Relaxed point defects in In7Te10 (R32)

Each is one defect in a periodic cell, named by the atoms that it adds and removes. Nearby atoms may have rearranged, and its site needn't be the most stable one. Unless it was free, the lattice is the bulk crystal's, which may come from another functional.

One interstitial Te atom (In28Te41, charge -1, atomic moments summing to 0.6 μB), relaxed in r2SCAN:
69
Lattice="-7.6351 -13.2244 0 -15.2702 0 0 0 -8.8162 -12.8013" pbc="T T T"
Te -15.295 -17.617 -12.77
Te -10.697 -16.646 -12.743
Te -12.216 -20.33 -11.59
In -15.062 -20.181 -11.626
Te -19.125 -18.909 -11.601
In -17.77 -16.405 -11.627
In -13.165 -16.187 -11.597
Te -14.488 -13.649 -11.563
In -15.347 -8.942 -11.384
In -6.553 -17.605 -11.341
In -12.098 -12.118 -11.208
In -4.469 -9.953 -11.231
Te -4.641 -14.422 -10.963
Te -8.413 -19.666 -10.283
Te -17.199 -10.844 -10.312
Te -12.742 -9.502 -10.326
Te -10.18 -13.211 -9.573
Te -6.433 -10.993 -9.629
Te -6.506 -15.552 -9.134
Te -12.688 -16.993 -8.882
Te -17.06 -15.764 -8.872
Te -8.343 -6.959 -8.926
In -12.084 -14.379 -7.972
In -6.404 -8.796 -7.993
In -15.248 -17.674 -7.792
In -19.539 -16.61 -7.829
In -15.006 -6.331 -7.66
Te -14.479 -12.832 -7.625
In -13.157 -10.312 -7.616
In -17.652 -9.939 -7.631
Te -3.857 -7.513 -7.621
Te -12.154 -6.23 -7.563
Te -8.943 -17.563 -6.548
Te -7.632 -13.177 -6.353
Te -18.435 -12.301 -6.445
Te -10.75 -9.781 -6.382
Te -15.296 -8.864 -6.393
In -7.323 -15.772 -5.194
Te -11.469 -14.555 -5.175
Te -6.895 -9.204 -5.211
Te -19.76 -15.95 -5.06
In -9.979 -12.123 -5.143
In -5.512 -11.688 -5.144
In -7.609 -4.46 -5.005
In -14.007 -13.272 -4.834
In -4.497 -7.668 -4.814
In -12.073 -5.592 -4.77
Te -15.972 -15.111 -3.964
Te -9.488 -6.332 -3.897
Te -5.056 -5.038 -3.948
Te -17.861 -9.028 -3.371
Te -13.997 -11.069 -3.197
Te -14.052 -6.615 -3.175
Te -20.374 -12.564 -2.464
Te -0.705 -2.55 -2.549
Te -9.495 -11.333 -2.44
In -12.062 -12.147 -1.567
In -19.741 -9.924 -1.573
In -14.041 -4.389 -1.558
Te -6.809 -8.325 -1.522
In -7.65 -13.255 -1.384
In -7.436 -1.797 -1.257
In -9.991 -5.499 -1.226
Te -11.507 -3.086 -1.192
Te -4.577 -1.766 -1.225
In -5.395 -5.883 -1.132
Te -17.858 -5.606 -0.84
Te -7.661 -4.373 -0.11
Te -16.725 -13.189 -0.048

In in place of one Te atom (In29Te39, charge +1), relaxed in r2SCAN:
68
Lattice="-7.6351 -13.2244 0 -15.2702 0 0 0 -8.8162 -12.8013" pbc="T T T"
Te -10.775 -16.701 -12.789
Te -7.601 -13.449 -12.792
In -7.857 -9.167 -12.213
Te -12.094 -20.253 -11.595
Te -19.067 -18.979 -11.618
In -17.653 -16.502 -11.574
In -13.15 -16.043 -11.578
Te -14.542 -13.57 -11.601
In -15.036 -19.835 -11.39
In -15.335 -8.845 -11.411
In -4.316 -9.873 -11.282
In -6.377 -17.732 -11.245
In -12.141 -12.091 -11.204
Te -8.352 -19.524 -10.297
Te -12.763 -9.477 -10.312
Te -17.14 -10.751 -10.238
Te -6.634 -10.707 -9.895
Te -6.348 -15.493 -9.654
Te -10.223 -13.206 -9.588
Te -12.735 -16.927 -8.89
Te -17.172 -15.662 -8.886
Te -8.423 -6.765 -8.753
In -19.709 -16.564 -7.998
In -12.123 -14.323 -7.951
In -6.449 -8.632 -7.998
In -15.281 -17.452 -7.735
Te -14.531 -12.814 -7.567
In -13.207 -10.293 -7.596
In -17.638 -9.882 -7.551
Te -3.871 -7.465 -7.635
In -15.05 -6.254 -7.597
Te -12.207 -6.179 -7.6
Te -7.68 -13.224 -6.455
Te -18.511 -12.281 -6.523
Te -9.08 -17.626 -6.434
Te -10.8 -9.766 -6.367
Te -15.302 -8.811 -6.342
Te -19.837 -15.89 -5.221
In -7.409 -15.798 -5.238
Te -11.512 -14.553 -5.162
In -9.999 -12.136 -5.204
In -5.593 -11.754 -5.199
Te -6.924 -9.234 -5.246
In -7.667 -4.455 -4.974
In -4.516 -7.712 -4.85
In -14.047 -13.289 -4.78
In -12.07 -5.504 -4.822
Te -16.019 -15.144 -3.894
Te -9.515 -6.344 -3.918
Te -5.09 -5.101 -3.927
Te -17.872 -8.869 -3.251
Te -13.986 -6.575 -3.177
Te -14.212 -11.225 -2.97
Te -20.402 -12.614 -2.511
Te -9.522 -11.322 -2.506
Te -0.703 -2.562 -2.542
In -12.05 -12.172 -1.561
In -19.749 -10.01 -1.604
In -13.985 -4.334 -1.589
In -7.705 -13.245 -1.413
In -7.272 -2.195 -1.351
Te -6.867 -8.509 -1.25
In -5.479 -6.035 -1.254
In -10.002 -5.553 -1.219
Te -11.415 -3.077 -1.17
Te -4.382 -1.824 -1.237
Te -3.096 -5.367 -0.056
Te -15.278 -8.665 -0.033

In in place of one Te atom (In29Te39, charge +3), loosely relaxed in r2SCAN:
68
Lattice="-7.6351 -13.2244 0 -15.2702 0 0 0 -8.8162 -12.8013" pbc="T T T"
Te -3.739 -14.471 -12.349
In -14.989 -20.195 -11.654
In -5.61 -16.551 -11.674
Te -14.544 -13.569 -11.668
Te -12.146 -20.297 -11.617
Te -19.273 -18.94 -11.639
In -17.447 -16.762 -11.647
In -13.168 -16.064 -11.627
In -15.314 -9.319 -11.59
In -4.508 -9.916 -11.267
In -12.126 -12.031 -11.244
Te -17.265 -10.823 -10.278
Te -12.807 -9.417 -10.305
Te -10.223 -13.191 -9.653
Te -6.434 -11.008 -9.649
Te -6.86 -16.015 -9.304
In -7.679 -18.999 -9.105
Te -12.751 -16.949 -8.971
Te -17.285 -15.823 -8.957
Te -8.403 -6.93 -8.997
In -6.453 -8.771 -8.064
In -19.775 -16.779 -7.978
In -12.127 -14.342 -8.031
In -15.313 -17.642 -7.884
Te -14.526 -12.851 -7.68
Te -3.872 -7.488 -7.719
In -13.17 -10.344 -7.612
In -17.748 -9.925 -7.604
Te -12.32 -6.364 -7.408
Te -7.679 -13.23 -6.491
Te -10.731 -9.769 -6.469
Te -18.43 -12.3 -6.408
Te -1.325 -4.596 -6.395
Te -15.377 -9.232 -6.177
In -14.778 -6.549 -5.727
Te -19.811 -15.887 -5.258
In -5.582 -11.727 -5.258
Te -6.917 -9.208 -5.266
In -7.405 -15.747 -5.248
Te -11.493 -14.538 -5.24
In -10.011 -12.121 -5.24
In -7.53 -4.283 -5.101
In -14.026 -13.227 -4.878
In -4.507 -7.7 -4.937
In -11.649 -5.421 -4.779
Te -4.874 -4.964 -4.181
Te -15.984 -15.047 -3.952
Te -9.191 -6.244 -3.836
Te -13.923 -11.035 -3.228
Te -17.91 -8.753 -3.212
Te -13.602 -6.652 -3.133
Te -0.755 -2.616 -2.583
Te -20.381 -12.566 -2.547
Te -9.477 -11.306 -2.539
In -7.679 -13.226 -1.565
In -12.021 -12.139 -1.601
In -19.845 -9.927 -1.648
In -5.668 -5.751 -1.649
In -13.963 -4.272 -1.619
Te -6.93 -8.3 -1.324
In -7.387 -1.734 -1.27
In -9.92 -5.365 -1.172
Te -11.462 -2.963 -1.231
Te -4.54 -1.754 -1.247
Te -10.893 -7.782 -0.278
Te -15.177 -8.811 -0.156
Te -16.703 -13.157 -0.059
Te -7.555 -4.33 -0.046

In in place of one Te atom (In29Te39, charge -1), relaxed in r2SCAN:
68
Lattice="-7.6351 -13.2244 0 -15.2702 0 0 0 -8.8162 -12.8013" pbc="T T T"
Te -10.729 -16.658 -12.798
Te -7.547 -13.315 -12.737
In -15.107 -20.412 -11.932
Te -12.08 -20.224 -11.666
Te -19.056 -19 -11.645
In -17.53 -16.571 -11.634
In -13.167 -16.155 -11.624
Te -14.506 -13.626 -11.622
In -15.394 -8.825 -11.427
In -6.33 -17.712 -11.254
In -4.373 -9.805 -11.31
In -12.152 -12.061 -11.23
In -9.091 -9.659 -11.205
Te -8.323 -19.487 -10.291
Te -17.176 -10.72 -10.259
Te -12.82 -9.453 -10.332
Te -6.514 -10.768 -9.768
Te -6.287 -15.48 -9.656
Te -10.235 -13.167 -9.598
Te -12.734 -16.95 -8.906
Te -17.107 -15.716 -8.927
Te -8.36 -6.784 -8.94
In -19.641 -16.566 -8.018
In -12.131 -14.354 -7.991
In -6.466 -8.591 -8.021
In -15.284 -17.577 -7.741
Te -14.525 -12.821 -7.588
In -13.201 -10.314 -7.614
In -17.646 -9.844 -7.586
Te -3.869 -7.432 -7.617
In -14.965 -6.253 -7.609
Te -12.122 -6.184 -7.594
Te -7.639 -13.239 -6.471
Te -18.47 -12.232 -6.485
Te -10.734 -9.806 -6.485
Te -9.005 -17.63 -6.441
Te -15.28 -8.808 -6.371
In -9.988 -12.164 -5.254
Te -19.777 -15.882 -5.235
In -7.346 -15.799 -5.23
Te -11.489 -14.571 -5.204
In -5.587 -11.71 -5.22
Te -6.929 -9.205 -5.248
In -7.649 -4.349 -4.954
In -14.05 -13.324 -4.781
In -4.533 -7.668 -4.836
In -11.997 -5.501 -4.807
Te -9.45 -6.276 -3.86
Te -5.082 -5.074 -3.899
Te -15.984 -15.096 -3.818
Te -17.88 -8.863 -3.271
Te -13.943 -6.592 -3.21
Te -14.043 -11.126 -3.125
Te -9.486 -11.333 -2.576
Te -20.403 -12.589 -2.526
Te -0.678 -2.584 -2.546
In -12.008 -12.194 -1.589
In -19.764 -9.976 -1.615
In -13.95 -4.369 -1.598
In -7.709 -13.247 -1.434
Te -6.861 -8.453 -1.235
In -5.506 -5.931 -1.191
Te -11.423 -3.053 -1.183
Te -4.525 -1.784 -1.213
In -9.883 -5.474 -1.135
In -7.569 -1.609 -0.937
Te -15.222 -8.775 -0.089
Te -18.31 -5.419 -0.074

In in place of one Te atom (In29Te39, charge -3), relaxed in r2SCAN:
68
Lattice="-7.6351 -13.2244 0 -15.2702 0 0 0 -8.8162 -12.8013" pbc="T T T"
Te -7.668 -13.322 -12.796
In -15.184 -20.428 -11.869
Te -12.128 -20.241 -11.622
Te -19.058 -18.966 -11.639
In -17.536 -16.528 -11.624
In -13.166 -16.043 -11.592
Te -14.206 -13.454 -11.582
In -11.384 -12.038 -11.396
In -15.307 -8.845 -11.377
In -6.361 -17.712 -11.297
In -4.392 -9.828 -11.278
In -9.176 -9.715 -11.251
Te -8.359 -19.477 -10.334
Te -17.167 -10.728 -10.272
Te -12.766 -9.423 -10.317
Te -6.293 -15.396 -9.846
Te -6.576 -10.785 -9.773
Te -10.095 -13.182 -8.999
Te -12.75 -16.973 -8.9
Te -17.128 -15.677 -8.939
Te -8.4 -6.813 -8.874
In -19.75 -16.456 -8.051
In -6.49 -8.631 -7.992
In -15.318 -17.556 -7.781
In -12.156 -14.429 -7.846
In -13.16 -10.332 -7.696
In -14.977 -6.251 -7.66
Te -12.153 -6.122 -7.689
In -17.621 -9.872 -7.591
Te -3.884 -7.473 -7.624
Te -14.523 -12.824 -7.529
Te -8.992 -17.59 -6.508
Te -18.446 -12.252 -6.479
Te -7.633 -13.273 -6.426
Te -15.265 -8.807 -6.419
Te -10.884 -9.769 -6.232
In -10.041 -12.231 -5.292
Te -19.77 -15.887 -5.241
In -7.341 -15.831 -5.174
Te -6.902 -9.261 -5.223
In -5.563 -11.804 -5.147
Te -11.571 -14.614 -5.011
In -7.684 -4.362 -4.997
In -12.004 -5.509 -4.877
In -4.536 -7.696 -4.837
In -14.092 -13.293 -4.734
Te -9.452 -6.361 -3.981
Te -5.122 -5.098 -3.919
Te -16.018 -15.109 -3.845
Te -17.855 -8.873 -3.288
Te -13.986 -6.539 -3.267
Te -14.132 -11.15 -3.006
Te -9.501 -11.394 -2.566
Te -0.677 -2.599 -2.504
Te -20.362 -12.608 -2.428
Te -11.417 -3.02 -1.823
In -19.734 -9.968 -1.609
In -13.873 -4.348 -1.576
In -12.026 -12.198 -1.548
In -7.703 -13.271 -1.382
Te -6.861 -8.483 -1.292
In -9.998 -5.401 -1.318
In -5.569 -5.919 -1.184
Te -4.574 -1.794 -1.179
In -7.62 -1.618 -0.959
Te -18.321 -5.427 -0.152
Te -15.208 -8.753 0.001
Te -10.753 -7.741 -0.025

Te in place of one In atom (In27Te41, charge +1), relaxed in r2SCAN:
68
Lattice="-7.6351 -13.2244 0 -15.2702 0 0 0 -8.8162 -12.8013" pbc="T T T"
Te -9.023 -8.848 -12.753
Te -7.622 -13.269 -12.732
Te -10.633 -16.511 -12.523
Te -14.59 -13.588 -11.662
Te -12.138 -20.289 -11.597
In -14.982 -20.193 -11.636
Te -19.071 -18.965 -11.611
In -17.597 -16.528 -11.63
In -13.2 -16.089 -11.633
In -15.327 -8.687 -11.472
In -12.308 -11.912 -11.399
In -6.329 -17.656 -11.237
In -4.361 -9.911 -11.212
Te -12.637 -9.202 -10.671
Te -8.345 -19.412 -10.296
Te -17.044 -10.661 -10.326
Te -6.246 -15.414 -9.654
Te -6.27 -11.009 -9.576
Te -10.745 -12.609 -9.166
Te -12.719 -17.01 -8.94
Te -17.061 -15.743 -8.927
Te -8.282 -6.972 -8.932
In -19.628 -16.531 -8.01
In -6.281 -8.753 -8.008
In -12.412 -14.466 -7.868
Te -12.93 -10.621 -7.895
In -15.275 -17.664 -7.793
In -17.551 -9.91 -7.618
Te -3.743 -7.468 -7.587
In -14.928 -6.312 -7.641
Te -12.09 -6.151 -7.625
Te -14.816 -13.009 -7.403
Te -7.66 -13.22 -6.491
Te -15.08 -8.956 -6.512
Te -18.375 -12.235 -6.385
Te -1.339 -4.536 -6.355
Te -11.126 -9.841 -5.94
In -7.359 -15.809 -5.276
Te -19.788 -15.862 -5.23
In -9.958 -12.279 -5.15
In -5.553 -11.703 -5.24
Te -6.866 -9.189 -5.233
Te -11.571 -14.615 -5.138
In -7.64 -4.456 -4.987
In -4.445 -7.687 -4.817
In -12.039 -5.482 -4.839
In -14.109 -13.317 -4.652
Te -9.499 -6.345 -3.9
Te -5.071 -5.078 -3.914
Te -16.021 -15.201 -3.787
Te -17.794 -8.802 -3.205
Te -13.929 -6.642 -3.211
Te -14.087 -11.101 -3.055
Te -20.347 -12.569 -2.555
Te -0.7 -2.516 -2.584
Te -9.495 -11.299 -2.533
In -14.046 -4.381 -1.664
In -12.03 -12.148 -1.569
In -19.703 -9.973 -1.612
In -7.634 -13.2 -1.46
Te -11.476 -3.096 -1.288
Te -6.819 -8.422 -1.228
In -5.503 -5.897 -1.204
In -9.944 -5.495 -1.218
Te -4.512 -1.768 -1.185
In -7.359 -1.885 -1.117
Te -15.246 -8.804 -0.055
Te -18.336 -5.35 -0.045

Te in place of one In atom (In27Te41, charge -1), relaxed in r2SCAN:
68
Lattice="-7.6351 -13.2244 0 -15.2702 0 0 0 -8.8162 -12.8013" pbc="T T T"
Te -3.102 -14.174 -12.793
Te -9.057 -8.955 -12.728
In -13.216 -16.256 -11.86
In -15.048 -20.248 -11.652
Te -14.475 -13.695 -11.689
Te -19.127 -18.974 -11.59
In -17.608 -16.553 -11.622
Te -12.216 -20.374 -11.539
In -15.304 -8.867 -11.398
In -12.114 -12.097 -11.349
In -6.388 -17.678 -11.234
In -4.468 -10.001 -11.154
Te -8.349 -19.508 -10.338
Te -12.733 -9.509 -10.32
Te -17.135 -10.72 -10.226
Te -6.259 -15.423 -9.671
Te -10.437 -13.352 -9.52
Te -6.341 -11.088 -9.463
Te -12.646 -17.391 -9.304
Te -17 -15.779 -8.935
Te -8.392 -7.027 -8.948
Te -12.68 -14.557 -8.497
In -19.599 -16.513 -8.045
In -6.406 -8.796 -7.954
In -15.138 -17.741 -7.926
Te -12.189 -6.118 -7.66
In -13.155 -10.239 -7.565
Te -3.872 -7.48 -7.576
In -15.05 -6.145 -7.629
In -17.562 -9.862 -7.541
Te -14.731 -12.526 -7.356
Te -9.086 -17.461 -6.578
Te -7.701 -13.118 -6.4
Te -10.735 -9.753 -6.352
Te -15.255 -8.67 -6.375
Te -18.343 -12.155 -6.227
Te -19.828 -15.822 -5.278
In -7.414 -15.706 -5.282
In -5.577 -11.687 -5.19
Te -6.912 -9.164 -5.152
In -10.063 -12.127 -5.085
In -7.537 -4.354 -5.104
In -12.043 -5.439 -4.88
Te -11.435 -14.503 -4.827
In -13.888 -13.217 -4.76
In -4.494 -7.674 -4.8
Te -9.453 -6.216 -4.03
Te -15.917 -15.083 -3.946
Te -5.035 -5.044 -3.902
Te -13.999 -6.524 -3.301
Te -17.849 -8.775 -3.169
Te -14.003 -11.077 -3.031
Te -0.75 -2.503 -2.59
Te -20.396 -12.563 -2.487
Te -9.461 -11.232 -2.394
In -14.06 -4.318 -1.653
In -19.745 -9.965 -1.58
In -11.986 -12.173 -1.541
In -7.689 -13.22 -1.4
In -9.982 -5.449 -1.333
Te -11.489 -3.038 -1.338
In -7.364 -1.862 -1.25
Te -6.848 -8.397 -1.224
In -5.521 -5.881 -1.21
Te -4.517 -1.789 -1.128
Te -15.386 -8.911 -0.171
Te -10.737 -7.842 -0.192
Te -7.669 -4.422 -0.013

Te in place of one In atom (In27Te41, charge -3), relaxed in r2SCAN:
68
Lattice="-7.6351 -13.2244 0 -15.2702 0 0 0 -8.8162 -12.8013" pbc="T T T"
Te -9.181 -8.88 -12.751
Te -14.59 -13.668 -11.755
In -13.207 -16.126 -11.702
Te -12.315 -20.287 -11.589
In -15.131 -20.221 -11.641
Te -19.157 -18.896 -11.585
In -17.672 -16.505 -11.649
In -12.239 -11.946 -11.479
In -6.515 -17.619 -11.226
In -4.398 -9.948 -11.162
Te -13.229 -9.402 -11.243
Te -8.169 -19.707 -10.57
Te -17.04 -10.293 -10.447
Te -10.375 -13.297 -9.907
Te -6.282 -15.276 -9.782
Te -6.465 -10.943 -9.632
Te -12.781 -16.887 -8.969
Te -17.131 -15.661 -8.959
Te -11.465 -9.429 -8.98
Te -8.368 -6.899 -8.912
In -12.203 -14.23 -8.097
In -19.743 -16.402 -8.05
In -6.406 -8.744 -7.99
In -15.314 -17.564 -7.857
In -15.035 -6.275 -7.89
In -17.646 -9.879 -7.758
Te -12.178 -5.993 -7.717
Te -3.903 -7.429 -7.597
Te -14.58 -12.74 -7.543
In -13.24 -10.257 -7.116
Te -8.966 -17.546 -6.693
Te -7.65 -13.202 -6.441
Te -18.451 -12.183 -6.441
Te -15.438 -8.67 -6.338
Te -10.868 -9.846 -5.649
Te -19.813 -15.79 -5.259
Te -11.516 -14.648 -5.317
In -7.404 -15.801 -5.233
Te -6.928 -9.213 -5.215
In -5.562 -11.733 -5.097
In -7.665 -4.424 -5.05
In -9.9 -12.322 -4.987
In -12.068 -5.417 -4.936
In -14.025 -13.368 -4.799
In -4.532 -7.709 -4.83
Te -9.517 -6.332 -4.044
Te -16.01 -15.15 -3.877
Te -5.119 -5.077 -3.939
Te -13.961 -6.628 -3.353
Te -17.913 -8.801 -3.168
Te -14.156 -11.207 -3.107
Te -0.685 -2.523 -2.58
Te -20.568 -12.534 -2.42
Te -9.477 -11.53 -2.323
In -14.105 -4.412 -1.736
In -12.08 -12.138 -1.551
In -19.809 -10.001 -1.564
Te -11.501 -3.192 -1.475
Te -6.903 -8.376 -1.261
In -10.051 -5.586 -1.328
In -5.56 -5.895 -1.222
Te -4.637 -1.775 -1.173
In -7.463 -1.847 -1.149
In -7.759 -13.371 -0.609
Te -15.341 -8.829 -0.055
Te -10.831 -7.947 -0.147
Te -3.107 -5.333 -0.103
Te -7.74 -4.465 -0.049

Te in place of one In atom (In27Te41, charge -2, atomic moments summing to 0.6 μB), relaxed in r2SCAN:
68
Lattice="-7.6351 -13.2244 0 -15.2702 0 0 0 -8.8162 -12.8013" pbc="T T T"
Te -9.176 -8.88 -12.759
Te -10.711 -16.649 -12.728
Te -14.605 -13.666 -11.763
In -15.116 -20.231 -11.653
In -17.672 -16.513 -11.67
In -13.222 -16.132 -11.728
Te -12.304 -20.298 -11.575
Te -19.149 -18.91 -11.616
In -12.359 -11.88 -11.561
In -6.508 -17.641 -11.265
Te -13.331 -9.325 -11.282
In -4.413 -9.974 -11.163
Te -8.222 -19.676 -10.603
Te -17.056 -10.319 -10.465
Te -6.283 -15.336 -9.762
Te -10.485 -12.707 -9.607
Te -6.48 -10.957 -9.626
Te -12.74 -16.827 -8.979
Te -17.125 -15.683 -8.968
Te -11.47 -9.474 -9.017
Te -8.34 -6.872 -8.919
In -19.711 -16.487 -8.094
In -12.25 -14.194 -8.05
In -6.4 -8.744 -8.002
In -15.082 -6.269 -7.928
In -15.279 -17.544 -7.849
In -17.645 -9.894 -7.786
Te -12.21 -6.107 -7.736
Te -3.891 -7.437 -7.623
Te -14.622 -12.718 -7.493
In -13.236 -10.279 -7.016
Te -9.001 -17.594 -6.635
Te -18.444 -12.196 -6.47
Te -7.655 -13.219 -6.443
Te -15.442 -8.668 -6.366
Te -10.84 -9.88 -5.626
Te -19.816 -15.891 -5.303
In -7.402 -15.824 -5.258
Te -11.542 -14.656 -5.292
Te -6.916 -9.208 -5.227
In -5.551 -11.72 -5.149
In -7.658 -4.421 -5.042
In -9.888 -12.368 -4.949
In -4.513 -7.701 -4.854
In -12.078 -5.511 -4.947
In -14.053 -13.379 -4.748
Te -9.508 -6.35 -4.039
Te -16.041 -15.162 -3.857
Te -5.108 -5.073 -3.948
Te -13.936 -6.703 -3.31
Te -17.893 -8.783 -3.184
Te -14.124 -11.194 -3.089
Te -0.689 -2.546 -2.594
Te -20.513 -12.544 -2.485
Te -9.452 -11.534 -2.301
In -14.11 -4.444 -1.761
In -19.792 -10.003 -1.602
In -12.065 -12.16 -1.526
Te -11.512 -3.193 -1.483
Te -6.885 -8.378 -1.291
In -10.021 -5.573 -1.337
In -5.554 -5.889 -1.234
Te -4.632 -1.789 -1.177
In -7.458 -1.863 -1.139
In -7.67 -13.373 -0.746
Te -15.331 -8.837 -0.075
Te -3.12 -5.323 -0.077
Te -7.731 -4.469 -0.026

One In vacancy (In27Te40, charge +1), loosely relaxed in r2SCAN+rVV10:
67
Lattice="-7.4991 -12.9888 0 -14.9981 0 0 0 -8.6592 -12.6777" pbc="T T T"
Te -10.474 -16.438 -12.559
Te -7.515 -12.993 -12.523
Te -11.917 -19.987 -11.356
In -14.739 -19.814 -11.43
Te -18.578 -18.582 -11.414
In -17.211 -16.124 -11.448
In -12.903 -15.833 -11.437
Te -14.367 -13.375 -11.445
In -12.146 -11.655 -11.174
In -6.205 -17.545 -11.043
In -4.329 -9.919 -11.009
Te -16.738 -10.554 -10.357
Te -14.958 -7.135 -10.424
Te -12.662 -8.874 -10.201
Te -6.343 -15.245 -9.533
Te -10.125 -12.523 -9.51
Te -6.389 -10.92 -9.447
Te -12.414 -16.643 -8.764
Te -8.219 -6.817 -8.766
Te -16.786 -15.327 -8.742
In -19.342 -16.173 -7.89
In -11.854 -14.001 -7.935
In -6.3 -8.699 -7.853
In -14.987 -17.278 -7.683
In -17.272 -9.817 -7.744
Te -14.262 -12.524 -7.578
Te -3.778 -7.381 -7.577
In -14.71 -6.279 -7.599
In -12.953 -10.001 -7.496
Te -11.882 -6.031 -7.523
Te -9.018 -17.353 -6.785
Te -17.992 -12.176 -6.473
Te -10.482 -9.394 -6.424
Te -15.095 -8.697 -6.215
Te -7.511 -12.954 -5.851
In -7.367 -15.824 -5.241
Te -19.543 -15.604 -5.091
Te -11.291 -14.238 -5.124
In -10.068 -11.687 -5.022
In -5.109 -11.379 -5.016
Te -6.731 -9.057 -5.028
In -7.51 -4.329 -4.905
In -13.88 -12.993 -4.761
In -4.332 -7.475 -4.783
In -11.81 -5.465 -4.728
Te -15.825 -14.808 -3.828
Te -9.283 -6.254 -3.763
Te -4.933 -4.898 -3.82
Te -13.665 -10.751 -3.178
Te -17.447 -8.742 -3.213
Te -13.835 -6.553 -3.215
In -7.518 -13.03 -2.83
Te -0.891 -2.689 -2.549
Te -19.84 -12.395 -2.332
Te -9.364 -11 -2.329
In -13.831 -4.375 -1.554
In -19.315 -9.717 -1.471
In -11.899 -11.952 -1.437
Te -11.35 -2.993 -1.227
Te -4.504 -1.775 -1.177
Te -6.762 -8.328 -1.141
In -5.449 -5.801 -1.136
In -9.808 -5.4 -1.084
In -7.323 -1.819 -1.143
Te -14.948 -8.624 -0.051
Te -16.458 -12.917 -0.005
Te -3.011 -5.17 -0.03

One In vacancy (In27Te40, charge -1), relaxed in r2SCAN+rVV10:
67
Lattice="-7.4991 -12.9888 0 -14.9981 0 0 0 -8.6592 -12.6777" pbc="T T T"
Te -14.811 -17.186 -12.639
Te -7.356 -12.846 -12.619
Te -11.879 -19.876 -11.593
In -14.707 -19.796 -11.518
Te -18.697 -18.617 -11.473
In -17.229 -16.188 -11.483
Te -10.286 -15.373 -11.421
Te -14.382 -13.246 -11.405
In -15.191 -8.594 -11.395
In -4.364 -9.748 -11.156
In -6.237 -17.338 -11.116
In -11.996 -11.705 -11.116
In -13.068 -15.745 -10.899
Te -12.594 -9.091 -10.312
Te -8.262 -19.075 -10.189
Te -16.836 -10.548 -10.179
Te -6.243 -15.115 -9.518
Te -6.272 -10.869 -9.521
Te -10.217 -13.004 -9.448
Te -8.286 -6.965 -8.892
Te -16.802 -15.442 -8.768
Te -12.563 -16.598 -8.352
In -19.334 -16.239 -7.884
In -6.227 -8.647 -7.928
In -15.09 -17.474 -7.694
Te -14.413 -12.689 -7.715
In -13.078 -10.288 -7.738
Te -3.708 -7.336 -7.568
Te -10.276 -10.539 -7.468
In -17.204 -9.756 -7.472
In -14.73 -6.15 -7.515
Te -11.879 -6.1 -7.49
Te -8.949 -17.306 -6.416
Te -7.384 -13.076 -6.434
Te -17.897 -12.097 -6.222
Te -14.865 -8.666 -6.242
In -9.835 -12.237 -5.268
In -5.366 -11.548 -5.159
Te -19.407 -15.619 -5.093
In -7.247 -15.577 -5.146
In -13.696 -13.153 -5.062
Te -6.76 -9.057 -5.147
Te -11.284 -14.53 -4.989
In -7.685 -4.488 -4.911
In -4.354 -7.534 -4.795
In -11.858 -5.452 -4.698
Te -15.743 -14.86 -3.936
Te -5.018 -4.941 -3.947
Te -9.412 -6.374 -3.576
Te -13.758 -10.918 -3.379
Te -17.424 -8.654 -3.18
Te -13.797 -6.548 -3.098
Te -9.358 -10.954 -2.738
Te -0.778 -2.513 -2.509
Te -20.002 -12.384 -2.441
In -11.828 -11.912 -1.713
In -19.34 -9.787 -1.581
In -7.648 -12.891 -1.508
In -13.826 -4.313 -1.495
In -7.186 -1.709 -1.326
Te -6.739 -8.246 -1.217
In -5.38 -5.743 -1.248
Te -11.336 -2.873 -1.211
Te -4.349 -1.731 -1.245
In -9.755 -5.191 -1.034
Te -16.386 -12.891 -0.132
Te -17.94 -5.202 -0.087

One In vacancy (In27Te40, charge -3), relaxed in r2SCAN+rVV10:
67
Lattice="-7.4991 -12.9888 0 -14.9981 0 0 0 -8.6592 -12.6777" pbc="T T T"
Te -7.485 -12.995 -12.668
Te -10.475 -16.474 -12.632
In -14.801 -19.864 -11.514
In -17.308 -16.182 -11.475
In -12.886 -15.859 -11.464
Te -11.994 -19.942 -11.446
Te -18.763 -18.589 -11.417
Te -14.23 -13.388 -11.424
In -6.397 -17.345 -11.127
In -11.815 -11.766 -11.096
In -4.278 -9.855 -11.097
Te -8.069 -19.411 -10.447
Te -16.664 -10.3 -10.38
Te -12.708 -9.275 -10.399
Te -6.221 -15.076 -9.569
Te -6.33 -10.871 -9.557
Te -9.924 -13.055 -9.549
Te -12.441 -16.74 -8.78
Te -16.791 -15.371 -8.781
Te -8.277 -6.866 -8.83
In -19.356 -16.214 -7.91
In -11.834 -14.111 -7.893
In -6.284 -8.675 -7.915
In -14.863 -6.173 -7.752
In -15.022 -17.341 -7.735
In -12.897 -10.023 -7.718
In -17.232 -9.809 -7.693
Te -14.225 -12.58 -7.579
Te -3.764 -7.368 -7.576
Te -11.981 -6.058 -7.579
Te -8.944 -17.327 -6.413
Te -7.494 -12.978 -6.372
Te -10.484 -9.545 -6.438
Te -18.012 -12.087 -6.33
Te -14.994 -8.657 -6.327
Te -19.483 -15.604 -5.129
In -7.351 -15.517 -5.066
Te -11.256 -14.281 -5.102
In -9.759 -11.831 -5.054
Te -6.755 -9.069 -5.123
In -5.397 -11.599 -5.014
In -7.529 -4.363 -4.951
In -13.791 -12.995 -4.796
In -4.351 -7.554 -4.802
In -11.883 -5.456 -4.798
Te -15.772 -14.818 -3.89
Te -9.325 -6.288 -3.872
Te -4.927 -4.916 -3.925
Te -13.828 -10.812 -3.141
Te -17.44 -8.605 -3.135
Te -13.752 -6.572 -3.131
Te -9.256 -11.106 -2.391
Te -0.693 -2.408 -2.399
Te -20.109 -12.39 -2.332
In -11.795 -11.82 -1.57
In -13.859 -4.306 -1.557
In -19.317 -9.859 -1.549
Te -6.704 -8.241 -1.282
In -5.354 -5.767 -1.228
In -9.812 -5.454 -1.187
Te -11.266 -3.045 -1.244
In -7.292 -1.775 -1.206
Te -4.474 -1.709 -1.25
In -7.595 -12.985 -0.359
Te -14.998 -8.637 -0.035
Te -2.969 -5.144 -0.01
Te -9.019 -0.01 -0.007
